Relaxed crystal structures

CaPdIn5 (P4/mmm), relaxed in r2SCAN:
{"group": "P4/mmm", "cell": {"a": 4.707, "c": 7.51}, "sites": [["Ca", "1a", 0, 0, 0], ["Pd", "1b", 0, 0, 0.5], ["In", "1c", 0.5, 0.5, 0], ["In", "4i", 0, 0.5, 0.2983]]}

TmPdGa5 (P4/mmm), relaxed in r2SCAN:
{"group": "P4/mmm", "cell": {"a": 4.326, "c": 6.724}, "sites": [["Tm", "1a", 0, 0, 0], ["Pd", "1b", 0, 0, 0.5], ["Ga", "1c", 0.5, 0.5, 0], ["Ga", "4i", 0, 0.5, 0.2947]]}

ThPdGa5 (P4/mmm), relaxed in r2SCAN:
{"group": "P4/mmm", "cell": {"a": 4.43, "c": 6.963}, "sites": [["Th", "1a", 0, 0, 0], ["Pd", "1b", 0, 0, 0.5], ["Ga", "1c", 0.5, 0.5, 0], ["Ga", "4i", 0, 0.5, 0.306]]}

PrPdHg5 (P4/mmm), relaxed in r2SCAN:
{"group": "P4/mmm", "cell": {"a": 4.829, "c": 7.276}, "sites": [["Pr", "1a", 0, 0, 0], ["Pd", "1b", 0, 0, 0.5], ["Hg", "1c", 0.5, 0.5, 0], ["Hg", "4i", 0, 0.5, 0.2975]]}

DyPdIn5 (P4/mmm), relaxed in r2SCAN:
{"group": "P4/mmm", "cell": {"a": 4.686, "c": 7.395}, "sites": [["Dy", "1a", 0, 0, 0], ["Pd", "1b", 0, 0, 0.5], ["In", "1c", 0.5, 0.5, 0], ["In", "4i", 0, 0.5, 0.2965]]}

PrPdIn5 (P4/mmm), relaxed in r2SCAN:
{"group": "P4/mmm", "cell": {"a": 4.729, "c": 7.601}, "sites": [["Pr", "1a", 0, 0, 0], ["Pd", "1b", 0, 0, 0.5], ["In", "1c", 0.5, 0.5, 0], ["In", "4i", 0, 0.5, 0.3029]]}

CaPdHg5 (P4/mmm), relaxed in r2SCAN:
{"group": "P4/mmm", "cell": {"a": 4.786, "c": 7.29}, "sites": [["Ca", "1a", 0, 0, 0], ["Pd", "1b", 0, 0, 0.5], ["Hg", "1c", 0.5, 0.5, 0], ["Hg", "4i", 0, 0.5, 0.2945]]}
